Relaxed surfaces of CsTaWN4 (R-3m)

Miller indices refer to the conventional cell with roughly a = 6.1 Å, c = 27.8 Å. A slab's termination, or an adsorbate's site, needn't be the most stable one. Unless it was free, the lattice is the bulk crystal's, which may come from another functional.

A (0001) slab (4 Cs, 16 N, 4 Ta and 4 W atoms), relaxed in r2SCAN+rVV10:
28
Lattice="6.1509 0 0 -3.0755 5.3268 0 0 0 32.9933" pbc="T T F"
Cs 0 0 8.243
N -1.517 2.676 9.331
N 1.517 2.676 9.331
N 0 5.302 9.331
Ta 3.075 1.776 10.014
W 0 3.551 9.953
N 0 3.551 11.766
N 3.075 1.776 11.926
W 3.075 1.776 13.744
Ta 0 3.551 13.67
N 3.075 0.021 14.367
N 1.556 2.653 14.367
N 4.595 2.653 14.367
Cs 0 0 15.517
Cs 0 3.551 17.477
N 1.556 0.898 18.627
N 4.595 0.898 18.627
N 3.075 3.53 18.627
W 3.075 1.776 19.249
Ta 0 0 19.324
N 3.075 1.776 21.067
N 0 0 21.227
W 0 0 23.04
Ta 3.075 1.776 22.979
N 1.517 0.876 23.662
N 4.634 0.876 23.662
N 3.075 3.576 23.662
Cs 0 3.551 24.75

A (0001) slab (6 Cs, 24 N, 6 Ta and 6 W atoms), relaxed in r2SCAN+rVV10 with the first 16 atoms held:
42
Lattice="6.1509 0 0 -3.0755 5.3268 0 0 0 42.2751" pbc="T T F"
Cs 0 0 15.522
Cs 0 3.551 17.472
N 1.552 0.896 18.617
N 4.599 0.896 18.617
N 3.075 3.535 18.617
W 3.075 1.776 19.228
Ta 0 0 19.325
N 3.075 1.776 21.041
N 0 0 21.234
W 0 0 23.047
Ta 3.075 1.776 22.95
N 1.523 0.879 23.658
N 4.628 0.879 23.658
N 3.075 3.568 23.658
Cs 0 3.551 24.803
Cs 3.075 1.776 26.754
Cs 0 0 8.243
N -1.517 2.676 9.331
N 1.517 2.676 9.331
N 0 5.302 9.331
Ta 3.075 1.776 10.014
W 0 3.551 9.953
N 0 3.551 11.766
N 3.075 1.776 11.926
W 3.075 1.776 13.744
Ta 0 3.551 13.67
N 3.075 0.021 14.367
N 1.556 2.653 14.367
N 4.595 2.653 14.367
N 0 1.755 27.908
N -1.556 4.45 27.908
N 1.556 4.45 27.908
W 0 0 28.531
Ta 0 3.551 28.605
N 0 0 30.349
N 0 3.551 30.509
Ta 0 0 32.261
W 0 3.551 32.322
N 0 1.8 32.944
N -1.517 4.427 32.944
N 1.517 4.427 32.944
Cs 3.075 1.776 34.032
